Relaxed surfaces of ZrS2 (C2/m)

Miller indices refer to the conventional cell with roughly a = 18.5 Å, b = 3.7 Å, c = 84.2 Å, beta = 138.5°. A slab's termination, or an adsorbate's site, needn't be the most stable one. Unless it was free, the lattice is the bulk crystal's, which may come from another functional.

A (5 1 -16) slab (208 S and 104 Zr atoms), relaxed in r2SCAN+rVV10 with the first 114 atoms held:
312
Lattice="13.0337 0 0 -5.0371 55.842 0 0 0 25.4113" pbc="T T F"
S 9.068 19.667 10.761
Zr 6.497 19.834 10.788
S 3.953 20.199 10.833
S -1.178 22.566 10.797
S -0.338 40.273 10.755
Zr -2.867 40.7 10.811
S 8.375 2.944 10.901
Zr 9.304 22.229 10.869
S 6.733 22.349 10.898
S 7.642 41.135 10.872
Zr 5.847 3.365 10.959
S 3.319 3.786 11.016
S 4.495 26.741 11.048
S 2.682 42.347 11.065
Zr 0.154 42.766 11.122
S 11.391 5.015 11.206
S -2.372 43.191 11.182
Zr 8.863 5.436 11.264
S 6.335 5.856 11.321
Zr 2.23 27.891 11.332
S 5.698 44.42 11.369
Zr 3.17 44.839 11.427
S 1.373 7.086 11.512
S 0.642 45.258 11.484
Zr 11.879 7.506 11.569
S 9.351 7.927 11.627
S -0.07 28.947 11.585
S 8.713 46.491 11.674
Zr 6.185 46.912 11.731
S 4.389 9.158 11.817
S 3.657 47.331 11.789
Zr 1.861 9.577 11.874
S -0.667 9.998 11.932
S 8.116 27.542 12.02
S -1.305 48.562 11.979
Zr -3.833 48.983 12.036
S 7.404 11.231 12.121
S 6.673 49.403 12.094
Zr 4.876 11.65 12.179
S 2.348 12.069 12.236
Zr 5.816 28.598 12.273
S 1.711 50.633 12.284
Zr -0.817 51.053 12.342
S 10.418 13.298 12.424
S -3.345 51.474 12.399
Zr 7.892 13.723 12.484
S 5.364 14.143 12.541
S 3.551 29.748 12.557
S 4.727 52.704 12.589
Zr 2.199 53.124 12.647
S 0.403 15.355 12.733
S 1.313 34.141 12.707
Zr -1.258 34.26 12.737
S -0.329 53.545 12.704
Zr 10.913 15.789 12.794
S 9.224 33.923 12.808
S 4.093 36.29 12.773
Zr 1.549 36.656 12.817
S -1.022 36.822 12.845
S 8.384 16.217 12.851
S -1.54 25.855 12.873
S 7.743 54.774 12.894
Zr 9.022 25.247 13.038
S 7.073 38.344 13.043
Zr 5.215 55.195 12.952
S 2.687 55.615 13.009
S 3.443 17.456 13.06
Zr 0.907 17.843 13.112
S -1.061 31.765 13.057
Zr 4.542 38.776 13.097
S 2.006 39.162 13.149
S 2.762 1.003 13.199
S -1.624 18.274 13.166
S 6.51 24.854 13.152
Zr 9.461 31.371 13.171
Zr 0.234 1.424 13.257
S 10.74 1.844 13.315
S 6.989 30.763 13.336
S 6.471 19.796 13.364
Zr 3.9 19.963 13.392
S 1.356 20.328 13.436
S 9.259 22.696 13.401
S -2.935 40.402 13.358
Zr 7.57 40.829 13.415
S 5.778 3.074 13.505
Zr 6.707 22.358 13.472
S 4.136 22.478 13.502
S 5.046 41.264 13.475
Zr 3.25 3.494 13.562
S 0.722 3.915 13.62
S 1.898 26.871 13.651
S 0.085 42.476 13.668
Zr -2.443 42.895 13.725
S 8.794 5.144 13.81
S 8.065 43.32 13.785
Zr 6.266 5.565 13.867
S 3.738 5.986 13.925
Zr -0.367 28.021 13.936
S 3.101 44.55 13.973
Zr 0.573 44.969 14.03
S 11.81 7.215 14.115
S -1.955 45.387 14.088
Zr 9.282 7.636 14.173
S 6.754 8.056 14.23
S 10.367 29.077 14.189
S 6.116 46.621 14.277
Zr 3.588 47.041 14.335
S 1.792 9.288 14.42
S 1.06 47.46 14.392
Zr -0.736 9.707 14.478
S 9.77 10.127 14.535
S 5.519 27.671 14.623
S -3.902 48.692 14.582
Zr 6.604 49.112 14.64
S 5.431 15.415 6.965
S -0.384 54.89 7.044
S 4.031 31.36 7.21
S 9.39 36.05 7.331
S 0.776 15.809 7.522
S 8.663 17.402 7.488
S 6.718 33.665 7.547
S -0.791 38.264 7.46
S 7.864 0.939 7.569
S 3.626 25.709 7.671
S 1.653 33.7 7.721
S 4.455 36.289 7.687
S 2.14 40.403 7.664
S 8.018 55.263 7.678
S 10.854 3.063 7.799
Zr 3.164 15.844 7.769
S -0.922 24.661 7.833
S -1.355 19.758 7.853
Zr 4.313 33.687 7.919
Zr -2.629 55.325 7.889
S 3.683 18.181 8.037
Zr 7.037 36.036 7.99
S 7.304 38.692 7.969
S 5.146 42.466 7.98
S 0.829 5.126 8.138
Zr 6.301 17.465 8.086
S 7.188 27.097 8.104
S -0.56 30.64 8.146
Zr -3.149 38.302 8.122
Zr 5.526 1.082 8.187
S 2.932 1.818 8.183
S 6.627 19.999 8.237
S 3.808 7.24 8.346
Zr 9.264 19.647 8.311
S 9.396 22.215 8.296
Zr 1.802 31.168 8.301
Zr -0.224 40.483 8.31
S -2.802 40.912 8.287
S 8.166 44.522 8.312
S 5.926 3.627 8.414
Zr -1.008 22.115 8.447
S 1.512 22.282 8.395
Zr 1.525 24.657 8.383
Zr 8.505 3.143 8.458
S -1.891 46.648 8.5
Zr 2.781 42.565 8.613
S 0.208 43.06 8.601
S 8.919 5.713 8.738
Zr 11.497 5.224 8.757
Zr 4.872 27.568 8.802
S 6.884 9.198 8.867
S 9.802 11.398 8.893
Zr 5.798 44.629 8.919
S 3.224 45.133 8.904
S 11.93 7.795 9.039
S 2.608 28.786 8.969
S 1.186 48.6 9.024
Zr 1.466 7.303 9.056
S 4.114 50.786 9.069
Zr 8.804 46.705 9.218
S 6.237 47.202 9.202
Zr 4.497 9.357 9.371
S 1.906 9.874 9.368
S -2.314 27.486 9.399
Zr -1.2 48.762 9.532
S -3.79 49.278 9.531
S 4.923 11.917 9.596
Zr 7.477 11.431 9.661
S -0.128 13.168 9.781
Zr 8.425 28.408 9.772
Zr 1.783 50.828 9.826
S -0.771 51.32 9.76
S 7.211 52.587 9.938
Zr 10.496 13.477 9.982
S 7.922 14.027 9.994
Zr 0.384 15.524 9.989
S 6.167 29.619 10.012
S 3.054 15.271 10.116
Zr 1.362 34.155 10.141
Zr 4.796 52.871 10.147
S 10.934 16.032 10.177
S -1.174 33.82 10.2
Zr 4.187 36.493 10.218
S 1.645 36.694 10.21
S 2.227 53.421 10.154
S -2.673 54.713 10.23
Zr 7.689 54.946 10.15
Zr -1.514 25.422 10.32
S 4.025 33.926 10.342
S 5.21 55.435 10.338
S 6.794 36.109 10.425
S 6.075 17.305 10.526
Zr -0.973 31.235 10.504
Zr 7.121 38.674 10.464
S 4.603 38.999 10.498
S 5.366 0.852 10.624
Zr 3.411 17.777 10.566
S 0.945 18.144 10.588
S 9.069 24.74 10.564
S 1.1 25.519 10.606
S -3.316 38.17 10.57
Zr 2.723 1.367 10.713
S 0.256 1.738 10.738
S 9.593 30.648 10.667
S 1.609 31.673 10.658
S 4.042 49.585 14.607
S 4.857 11.344 14.699
Zr 2.386 11.703 14.723
S -0.253 12.221 14.814
S -0.84 50.746 14.861
Zr -3.308 51.109 14.885
S 7.089 51.633 14.944
S 7.896 13.483 15.101
Zr 3.284 28.88 15.083
S 0.811 29.919 15.149
S 2.746 14.204 15.209
Zr 5.412 13.972 15.286
S 10.89 15.48 15.285
Zr 8.312 16.034 15.292
S -1.265 34.306 15.331
Zr 9.137 34.335 15.264
S 1.488 36.456 15.341
Zr -1.165 36.847 15.303
S 2.2 52.891 15.261
Zr -0.283 53.375 15.449
S -2.948 53.612 15.357
S 5.188 54.903 15.446
S 5.902 16.338 15.488
Zr 6.328 25.359 15.513
Zr 2.612 55.448 15.451
Zr 11.335 18.059 15.622
S 8.763 26.045 15.57
S 9.534 31.839 15.62
S 4.467 38.492 15.606
Zr 1.863 38.991 15.598
S 0.873 17.626 15.699
S 9.452 36.73 15.733
S 0.202 55.739 15.654
S 0.189 1.161 15.839
Zr 10.664 1.647 15.772
Zr 6.91 31.29 15.76
S 3.877 19.945 15.923
Zr 1.232 20.202 15.875
S 6.642 22.769 15.949
S 4.482 30.854 15.861
S 7.504 40.545 15.945
Zr 4.921 41.049 15.923
Zr 4.015 22.576 15.955
S 3.208 3.203 16.071
Zr 0.613 3.715 16.065
S -0.888 26.86 16.129
S 6.892 33.736 16.082
S -0.513 39.038 16.213
S -2.497 42.609 16.25
Zr 7.952 43.106 16.232
S 6.218 5.28 16.398
Zr 3.643 5.767 16.38
S 9.01 18.11 16.388
S -1.148 20.314 16.394
Zr 9.848 28.374 16.449
S 8.336 1.698 16.525
Zr -2.059 45.171 16.54
S 11.265 3.881 16.573
S 4.185 24.969 16.572
S 2.566 41.134 16.58
S 0.525 44.694 16.556
S 9.229 7.362 16.7
Zr 6.645 7.846 16.679
S 1.715 22.456 16.735
S 5.588 43.222 16.847
Zr 0.942 47.268 16.837
S 3.529 46.833 16.862
S -0.812 9.447 17.023
Zr 9.637 9.927 16.978
S 1.304 5.84 17.086
S 7.721 29.303 17.09
Zr 3.893 49.419 17.057
Zr 0.334 28.665 17.167
S 8.615 45.274 17.173
S 6.471 48.899 17.173
S 4.284 7.949 17.298
S 2.184 11.253 17.253
Zr -0.415 11.987 17.25
S 2.651 28.052 17.371
S -3.541 50.677 17.416
Zr 6.898 51.436 17.38
Zr 2.703 13.586 17.549
S -1.414 47.34 17.489
S 7.291 10.014 17.633
S 1.549 49.477 17.719
Zr -3.007 53.01 17.7
S 5.092 13.666 17.756
S 10.282 12.137 17.863
S -0.618 53.074 17.919
S 4.555 51.615 17.958
S -1.75 29.466 18.16
S 0.46 14.026 18.392
S 7.78 53.472 18.521

A (5 1 -19) slab (208 S and 104 Zr atoms), relaxed in r2SCAN+rVV10 with the first 118 atoms held:
312
Lattice="13.0337 0 0 2.7536 56.001 0 0 0 25.3837" pbc="T T F"
S 8.636 16.673 10.839
Zr 15.602 54.527 10.803
Zr 6.101 17.048 10.944
S 3.47 45.852 10.919
S 13.074 54.936 10.919
S 6.986 8.394 11.046
S 5.124 28.257 10.981
Zr 13.976 46.26 11.035
S 3.569 17.468 11.057
S 14.864 37.594 11.139
Zr 4.458 8.801 11.162
S 13.31 26.805 11.215
S 11.447 46.667 11.15
S 5.359 0.126 11.278
S 1.93 9.209 11.277
Zr 12.332 38.013 11.252
Zr 2.831 0.534 11.394
S 9.797 38.389 11.358
S 0.303 0.943 11.51
S 11.665 18.947 11.466
Zr 9.094 19.108 11.517
S 6.486 47.86 11.51
S 10.001 10.404 11.637
S 6.55 19.464 11.612
Zr 11.009 27.815 11.613
Zr 3.958 48.268 11.626
S 4.855 39.587 11.738
S 14.463 48.677 11.741
Zr 7.473 10.811 11.752
S 3.654 25.016 11.825
S 8.375 2.134 11.869
S 4.945 11.218 11.868
Zr 11.9 21.469 11.93
S 1.419 21.813 11.907
Zr 14.215 24.39 11.903
Zr 2.327 40.002 11.854
Zr 5.847 2.542 11.985
S 9.329 21.583 11.977
S 11.704 23.985 11.961
S 12.836 40.424 11.974
S 3.319 2.95 12.1
S 8.745 28.914 12.055
S 9.502 49.868 12.101
S 13.014 12.409 12.225
Zr 6.974 50.276 12.217
Zr 10.489 12.821 12.343
S 7.876 41.598 12.334
S 4.446 50.685 12.333
Zr 5.348 42.005 12.449
S 11.391 4.141 12.46
S 7.96 13.229 12.459
Zr 8.863 4.55 12.576
S 2.822 42.417 12.568
S 6.335 4.958 12.692
S 7.092 25.912 12.737
S 12.518 51.876 12.692
S 3 14.402 12.818
S 4.133 30.841 12.831
S 6.507 33.243 12.816
Zr 9.99 52.284 12.808
Zr 13.51 14.824 12.939
Zr 1.621 30.436 12.89
S 14.418 33.013 12.886
Zr 3.936 33.357 12.862
S 10.892 43.609 12.925
S 7.462 52.693 12.924
S 12.183 29.811 12.968
Zr 8.363 44.016 13.04
S 1.373 6.15 13.051
S 10.981 15.239 13.055
Zr 11.879 6.558 13.167
Zr 4.827 27.011 13.179
S 9.287 35.362 13.181
S 5.835 44.422 13.156
S 9.351 6.966 13.283
Zr 6.743 35.718 13.276
S 4.172 35.879 13.326
S 15.534 53.884 13.283
S 6.04 16.438 13.435
Zr 13.006 54.292 13.399
Zr 3.504 16.813 13.54
S 13.907 45.617 13.515
S 10.478 54.701 13.515
S 4.389 8.159 13.643
S 2.527 28.022 13.577
Zr 11.379 46.025 13.631
S 0.973 17.233 13.654
S 12.267 37.359 13.735
S 8.85 46.432 13.746
Zr 1.861 8.566 13.758
S 10.713 26.57 13.812
Zr 9.735 37.778 13.848
S 12.366 8.974 13.873
S 5.516 55.892 13.874
Zr 0.234 0.299 13.99
S 7.2 38.154 13.954
S 10.74 0.708 14.106
S 9.068 18.712 14.062
Zr 6.497 18.873 14.113
S 3.889 47.625 14.106
S 7.404 10.169 14.233
S 3.953 19.229 14.208
Zr 8.412 27.58 14.21
Zr 14.395 48.034 14.222
Zr 4.876 10.576 14.348
S 2.258 39.352 14.334
S 11.866 48.442 14.338
S 14.09 24.781 14.421
Zr 12.764 39.768 14.45
S 5.778 1.899 14.465
S 2.348 10.983 14.464
Zr 9.304 21.234 14.527
S 11.855 21.578 14.503
Zr 11.619 24.155 14.499
Zr 3.25 2.307 14.581
S 6.733 21.348 14.573
S 9.107 23.75 14.557
S 10.239 40.189 14.571
S 4.389 52.842 6.837
S 7.964 15.354 6.997
S 2.761 44.576 7.059
S 6.278 7.12 7.187
S 12.208 27.651 7.21
S 9.512 30.916 7.309
S 14.516 36.027 7.55
S 12.791 53.099 7.571
S 7.612 54.614 7.642
S 3.314 15.626 7.699
S 4.664 30.433 7.828
S 7.091 33.325 7.796
S 12.053 33.399 7.825
S 11.161 44.826 7.806
Zr 15.179 53.123 7.754
S 1.643 7.37 7.932
Zr 5.707 15.631 7.893
S 11.213 17.164 7.859
Zr 13.55 44.843 7.986
S 6.01 46.262 8.005
Zr 4.033 7.386 8.112
S 9.528 8.81 8.136
Zr 7.032 30.738 8.099
S 9.687 35.911 8.15
S 7.653 28.307 8.167
Zr 9.661 33.326 8.199
S 7.882 0.579 8.335
Zr 10.241 28.567 8.252
S 4.383 38.019 8.265
Zr 5.288 54.669 8.282
Zr 8.865 17.192 8.43
S 2.722 26.958 8.373
Zr 12.257 35.767 8.42
S 8.922 48.45 8.35
S 15.714 55.387 8.41
S 12.43 11.014 8.466
S 6.229 17.891 8.541
Zr 3.659 46.39 8.518
Zr 7.175 8.933 8.646
S 1.201 19.45 8.572
S 7.27 40.204 8.579
S 14.075 47.108 8.635
S 10.795 2.743 8.704
S 3.779 22.451 8.745
S 4.558 9.65 8.763
Zr 1.989 38.105 8.759
S 12.398 38.401 8.778
Zr 5.513 0.644 8.893
S 2.916 1.135 8.903
Zr 11.847 19.263 9.034
S 9.193 19.642 9.014
Zr 13.76 28.055 9.145
Zr 6.605 48.388 9.113
S 4.045 48.866 9.074
Zr 10.117 10.939 9.239
S 7.558 11.41 9.2
S 6.156 25.26 9.31
Zr 4.939 40.142 9.336
S 2.382 40.613 9.32
Zr 1.532 21.753 9.422
S 11.903 21.766 9.373
S 14.125 24.23 9.413
Zr 3.713 24.853 9.362
Zr 8.468 2.671 9.466
S 5.907 3.146 9.459
S 12.007 50.145 9.463
S 2.483 12.686 9.592
S 10.37 41.872 9.703
Zr 9.6 50.373 9.708
S 0.854 4.416 9.828
Zr 13.115 12.93 9.834
S 9.845 26.519 9.816
S 7.011 50.898 9.777
S 10.521 13.452 9.91
S 11.613 29.609 9.907
Zr 7.962 42.117 9.94
S 5.38 42.656 10.028
S 15.158 52.16 9.977
Zr 12.472 52.471 9.992
Zr 11.481 4.657 10.066
S 8.894 5.187 10.147
S 5.65 14.678 10.12
Zr 2.969 15.013 10.115
S 13.528 43.886 10.211
Zr 10.848 44.202 10.227
S 9.985 52.886 10.249
S 4.01 6.428 10.337
S 1.819 30.099 10.29
Zr 4.288 30.611 10.261
S 4.096 33.258 10.271
Zr 6.594 33.559 10.284
Zr 1.329 6.745 10.352
S 13.512 15.438 10.38
Zr 7.357 27.048 10.454
S 6.871 31.021 10.477
S 8.362 44.625 10.49
S 11.876 7.166 10.617
S 9.286 33.335 10.58
Zr 9.401 35.933 10.709
S 6.867 36.071 10.665
S 5.148 54.076 10.674
S 12.01 35.505 10.856
S 0.671 2.758 14.711
S 4.266 25.158 14.849
S 6.977 49.669 14.768
S 10.49 12.209 14.896
S 6.001 28.198 15.027
S 5.352 41.4 15.008
Zr 4.49 50.088 15.032
S 14.844 50.407 15.048
S 8.868 3.949 15.136
Zr 8.003 12.636 15.157
S 5.324 12.95 15.173
S 9.959 51.649 15.237
Zr 2.862 41.813 15.272
S 13.216 42.133 15.295
Zr 7.371 52.178 15.318
Zr 6.38 4.362 15.392
S 3.695 4.675 15.408
S 13.482 14.172 15.359
Zr 10.894 14.71 15.448
S 9.683 29.424 15.442
Zr 12.053 29.953 15.429
S 1.7 30.595 15.36
S 3.938 33.053 15.419
Zr 14.296 33.066 15.367
S 8.33 43.392 15.479
Zr 5.737 43.912 15.549
S 11.842 5.937 15.607
S 4.965 52.418 15.556
Zr 9.251 6.461 15.675
S 8.488 14.968 15.677
Zr 2.13 26.764 15.667
S 6.69 35.176 15.727
Zr 4.007 35.55 15.765
S 3.333 44.14 15.799
S 6.846 6.69 15.92
S 12.946 53.689 15.925
Zr 10.383 54.163 15.918
S 12.041 32.365 16.027
S 3.45 16.262 16.097
Zr 0.882 16.685 16.054
Zr 8.732 45.901 16.144
S 14.644 35.376 16.201
S 11.293 45.427 16.182
S 1.774 7.97 16.311
Zr 12.247 8.445 16.271
S 9.623 37.165 16.344
Zr 7.023 37.648 16.349
S 13.183 27.869 16.403
Zr 10.585 0.188 16.491
S 2.904 55.699 16.481
S 6.437 18.583 16.625
Zr 3.787 18.785 16.608
Zr 5.652 26.091 16.552
S 8.225 26.397 16.621
S 14.296 47.183 16.621
S 4.778 9.727 16.748
Zr 11.677 47.901 16.738
S 8.057 54.094 16.679
S 11.595 16.604 16.834
S 12.648 38.896 16.846
Zr 2.159 10.444 16.865
Zr 8.981 24.021 16.907
S 6.416 45.837 16.907
S 8.217 0.255 17.048
S 3.139 1.446 16.973
S 9.93 8.387 17.032
Zr 6.517 21.178 16.976
S 11.358 24.404 16.98
S 4.68 37.565 17.027
Zr 10.031 39.62 16.969
Zr 0.531 2.164 17.102
S 1.397 18.851 17.068
S 9.055 21.378 17.124
S 9.326 48.029 17.251
Zr 14.821 49.446 17.272
S 12.842 10.573 17.378
Zr 5.302 11.991 17.398
S 6.434 23.713 17.484
S 7.693 39.715 17.548
Zr 13.187 41.153 17.509
S 4.177 49.465 17.452
Zr 3.674 3.709 17.63
S 7.692 12.015 17.577
S 3.704 27.029 17.614
S 11.241 2.221 17.741
S 2.546 41.175 17.687
S 6.063 3.736 17.812
S 4.262 20.869 17.845
S 12.577 49.714 18.199
S 3.058 12.259 18.324
S 10.938 41.437 18.419
S 1.432 3.991 18.547
